Relaxed surfaces of Ni3Se4 (Fd-3m)

Miller indices refer to the conventional cell with roughly a = 9.9 Å. A slab's termination, or an adsorbate's site, needn't be the most stable one. Unless it was free, the lattice is the bulk crystal's, which may come from another functional.

A (100) slab (24 Ni and 32 Se atoms, net moment 2.9 μB), relaxed in r2SCAN with the first 28 atoms held:
56
Lattice="7.0347 0 0 0 14.0695 0 0 0 22.766" pbc="T T F"
Se 3.517 0.115 9.477
Se 3.517 3.403 9.477
Se 3.517 7.149 9.477
Se 3.517 10.438 9.477
Se 0 0.115 9.639
Ni 1.759 1.759 9.558
Ni 5.276 1.759 9.558
Se 0 3.403 9.639
Se 0 7.149 9.639
Ni 1.759 8.793 9.558
Ni 5.276 8.793 9.558
Se 0 10.438 9.639
Ni 3.517 5.276 10.802
Ni 3.517 12.311 10.802
Ni 0 0 12.045
Se 1.644 1.759 11.964
Se 5.391 1.759 11.964
Ni 0 3.517 12.045
Ni 0 7.035 12.045
Se 1.644 8.793 11.964
Se 5.391 8.793 11.964
Ni 0 10.552 12.045
Se 1.644 5.276 12.126
Se 5.391 5.276 12.126
Se 1.644 12.311 12.126
Se 5.391 12.311 12.126
Ni 3.517 1.759 13.289
Ni 3.517 8.793 13.289
Se 1.936 5.276 6.917
Se 5.099 5.276 6.917
Se 1.936 12.311 6.917
Se 5.099 12.311 6.917
Se 1.976 1.759 7.097
Se 5.058 1.759 7.097
Se 1.976 8.793 7.097
Se 5.058 8.793 7.097
Ni 3.517 3.538 7.176
Ni 3.517 7.014 7.176
Ni 3.517 10.573 7.176
Ni 3.517 14.049 7.176
Ni 0 5.276 8.232
Ni 0 12.311 8.232
Ni 0 1.759 13.76
Ni 0 8.793 13.76
Ni 1.797 5.276 14.429
Ni 5.238 5.276 14.429
Ni 1.797 12.311 14.429
Ni 5.238 12.311 14.429
Se 3.517 3.673 14.631
Se 3.517 6.879 14.631
Se 3.517 10.708 14.631
Se 3.517 13.914 14.631
Se 0 3.742 14.853
Se 0 6.81 14.853
Se 0 10.777 14.853
Se 0 13.844 14.853

A (100) slab (24 Ni and 32 Se atoms, net moment 3.1 μB), relaxed in r2SCAN with the first 28 atoms held:
56
Lattice="7.0347 0 0 0 14.0695 0 0 0 22.766" pbc="T T F"
Se 1.936 5.276 5.667
Se 5.099 5.276 5.667
Se 1.936 12.311 5.667
Se 5.099 12.311 5.667
Se 1.976 1.759 5.847
Se 5.058 1.759 5.847
Se 1.976 8.793 5.847
Se 5.058 8.793 5.847
Ni 3.517 3.538 5.926
Ni 3.517 7.014 5.926
Ni 3.517 10.573 5.926
Ni 3.517 14.049 5.926
Ni 0 5.276 6.982
Ni 0 12.311 6.982
Se 3.517 0.115 8.227
Se 3.517 3.403 8.227
Se 3.517 7.149 8.227
Se 3.517 10.438 8.227
Ni 1.759 1.759 8.308
Ni 5.276 1.759 8.308
Ni 1.759 8.793 8.308
Ni 5.276 8.793 8.308
Se 0 0.115 8.389
Se 0 3.403 8.389
Se 0 7.149 8.389
Se 0 10.438 8.389
Ni 3.517 5.276 9.552
Ni 3.517 12.311 9.552
Se 1.675 1.759 10.835
Se 5.36 1.759 10.835
Ni 0 3.576 10.786
Se 1.667 5.276 10.834
Se 5.368 5.276 10.834
Ni 0 6.976 10.786
Se 1.675 8.793 10.835
Se 5.36 8.793 10.835
Ni 0 10.611 10.786
Se 1.667 12.311 10.834
Se 5.368 12.311 10.834
Ni 0 14.01 10.786
Ni 3.517 1.759 12.233
Ni 3.517 8.793 12.233
Ni 0 1.759 12.505
Ni 0 8.793 12.505
Ni 1.794 5.276 13.16
Ni 5.241 5.276 13.16
Ni 1.794 12.311 13.16
Ni 5.241 12.311 13.16
Se 3.517 3.707 13.465
Se 3.517 6.845 13.465
Se 3.517 10.742 13.465
Se 3.517 13.88 13.465
Se 0 3.756 13.583
Se 0 6.797 13.583
Se 0 10.79 13.583
Se 0 13.831 13.583

A (100) slab with O added as an adsorbate (24 Ni, 1 O and 32 Se atoms, net moment 2.6 μB), relaxed in r2SCAN with the first 28 atoms held:
57
Lattice="7.0347 0 0 0 14.0695 0 0 0 22.766" pbc="T T F"
Se 0 3.742 6.663
Se 0 6.81 6.663
Se 0 10.777 6.663
Se 0 13.844 6.663
Se 3.517 3.673 6.885
Se 3.517 6.879 6.885
Se 3.517 10.708 6.885
Se 3.517 13.914 6.885
Ni 1.797 5.276 7.087
Ni 5.238 5.276 7.087
Ni 1.797 12.311 7.087
Ni 5.238 12.311 7.087
Ni 0 1.759 7.756
Ni 0 8.793 7.756
Ni 3.517 1.759 8.227
Ni 3.517 8.793 8.227
Se 1.644 5.276 9.39
Se 5.391 5.276 9.39
Se 1.644 12.311 9.39
Se 5.391 12.311 9.39
Ni 0 0 9.471
Ni 0 3.517 9.471
Ni 0 7.035 9.471
Ni 0 10.552 9.471
Se 1.644 1.759 9.552
Se 5.391 1.759 9.552
Se 1.644 8.793 9.552
Se 5.391 8.793 9.552
Ni 3.517 5.282 10.658
Ni 3.522 12.265 10.703
Se 3.481 0.115 11.915
Se 3.483 3.413 11.925
Se 0.063 7.135 11.922
Se 3.544 7.154 11.932
Se 6.994 0.134 11.959
Ni 1.737 1.769 12.005
Ni 5.224 1.77 11.999
Se 7 3.401 11.955
Ni 5.337 8.732 12.018
Ni 1.824 8.804 12.023
Se 0.03 10.421 11.987
Se 3.601 10.423 12.089
Ni 7.015 5.272 13.294
Ni 6.962 12.335 13.305
Ni 3.418 0.074 14.244
Ni 3.445 3.579 14.252
Ni 3.56 6.998 14.26
Se 1.898 1.828 14.42
Se 4.965 1.811 14.41
Se 5.44 8.318 14.404
Se 2.093 8.831 14.425
Ni 3.521 10.755 14.443
Se 5.073 5.228 14.575
Se 1.912 5.333 14.553
Se 1.875 12.383 14.556
Se 5.042 12.541 14.601
O 4.97 9.8 15.134

A (100) slab with O2H added as an adsorbate (1 H, 24 Ni, 2 O and 32 Se atoms, net moment 1.7 μB), relaxed in r2SCAN with the first 28 atoms held:
59
Lattice="7.0347 0 0 0 14.0695 0 0 0 22.766" pbc="T T F"
Se 0 3.742 6.663
Se 0 6.81 6.663
Se 0 10.777 6.663
Se 0 13.844 6.663
Se 3.517 3.673 6.885
Se 3.517 6.879 6.885
Se 3.517 10.708 6.885
Se 3.517 13.914 6.885
Ni 1.797 5.276 7.087
Ni 5.238 5.276 7.087
Ni 1.797 12.311 7.087
Ni 5.238 12.311 7.087
Ni 0 1.759 7.756
Ni 0 8.793 7.756
Ni 3.517 1.759 8.227
Ni 3.517 8.793 8.227
Se 1.644 5.276 9.39
Se 5.391 5.276 9.39
Se 1.644 12.311 9.39
Se 5.391 12.311 9.39
Ni 0 0 9.471
Ni 0 3.517 9.471
Ni 0 7.035 9.471
Ni 0 10.552 9.471
Se 1.644 1.759 9.552
Se 5.391 1.759 9.552
Se 1.644 8.793 9.552
Se 5.391 8.793 9.552
Ni 3.517 5.294 10.692
Ni 3.518 12.316 10.657
Se 3.518 0.111 11.936
Se 3.517 3.408 11.931
Se 3.519 10.441 11.918
Se 0.001 0.118 11.969
Ni 1.777 1.753 12.014
Ni 5.259 1.753 12.012
Se 0.003 3.381 11.962
Se 0 7.167 11.958
Ni 1.777 8.804 11.984
Ni 5.261 8.805 12.003
Se 0 10.431 11.96
Se 3.514 7.147 12.057
Ni 0.009 5.269 13.273
Ni 0.001 12.308 13.311
Ni 3.515 3.525 14.249
Ni 3.518 10.566 14.254
Ni 3.518 14.025 14.268
Se 2.009 1.742 14.431
Se 5.024 1.744 14.426
Ni 3.528 6.993 14.441
Se 1.978 8.806 14.354
Se 5.06 8.815 14.385
Se 5.116 5.203 14.518
Se 1.918 5.209 14.567
Se 1.952 12.296 14.566
Se 5.085 12.297 14.566
O 3.691 6.954 16.317
O 2.733 7.75 16.973
H 1.996 7.13 17.103

A (100) slab with O2H added as an adsorbate (1 H, 24 Ni, 2 O and 32 Se atoms, net moment 1.7 μB), relaxed in r2SCAN with the first 28 atoms held:
59
Lattice="7.0347 0 0 0 14.0695 0 0 0 22.766" pbc="T T F"
Se 1.936 5.276 5.667
Se 5.099 5.276 5.667
Se 1.936 12.311 5.667
Se 5.099 12.311 5.667
Se 1.976 1.759 5.847
Se 5.058 1.759 5.847
Se 1.976 8.793 5.847
Se 5.058 8.793 5.847
Ni 3.517 3.538 5.926
Ni 3.517 7.014 5.926
Ni 3.517 10.573 5.926
Ni 3.517 14.049 5.926
Ni 0 5.276 6.982
Ni 0 12.311 6.982
Se 3.517 0.115 8.227
Se 3.517 3.403 8.227
Se 3.517 7.149 8.227
Se 3.517 10.438 8.227
Ni 1.759 1.759 8.308
Ni 5.276 1.759 8.308
Ni 1.759 8.793 8.308
Ni 5.276 8.793 8.308
Se 0 0.115 8.389
Se 0 3.403 8.389
Se 0 7.149 8.389
Se 0 10.438 8.389
Ni 3.517 5.276 9.552
Ni 3.517 12.311 9.552
Se 1.66 1.742 10.812
Se 5.354 1.741 10.818
Ni 7.029 3.572 10.807
Se 1.655 5.27 10.786
Ni 7.024 6.965 10.796
Se 1.663 8.801 10.806
Se 5.343 8.805 10.809
Ni 7.028 10.624 10.752
Se 1.663 12.31 10.839
Se 5.367 12.31 10.841
Ni 7.029 13.998 10.759
Se 5.338 5.269 10.949
Ni 3.501 1.733 12.195
Ni 3.5 8.797 12.197
Ni 7.029 1.69 12.481
Ni 7.023 8.87 12.458
Ni 1.773 5.266 13.104
Ni 1.781 12.302 13.167
Ni 5.25 12.302 13.169
Ni 5.147 5.271 13.341
Se 7.016 6.801 13.328
Se 3.409 3.648 13.432
Se 7.028 3.731 13.429
Se 3.408 6.889 13.468
Se 3.516 10.735 13.452
Se 3.516 13.866 13.45
Se 7.033 13.818 13.639
Se 7.033 10.788 13.653
O 5.076 5.131 15.224
O 5.775 6.153 15.896
H 5.083 6.819 16.036
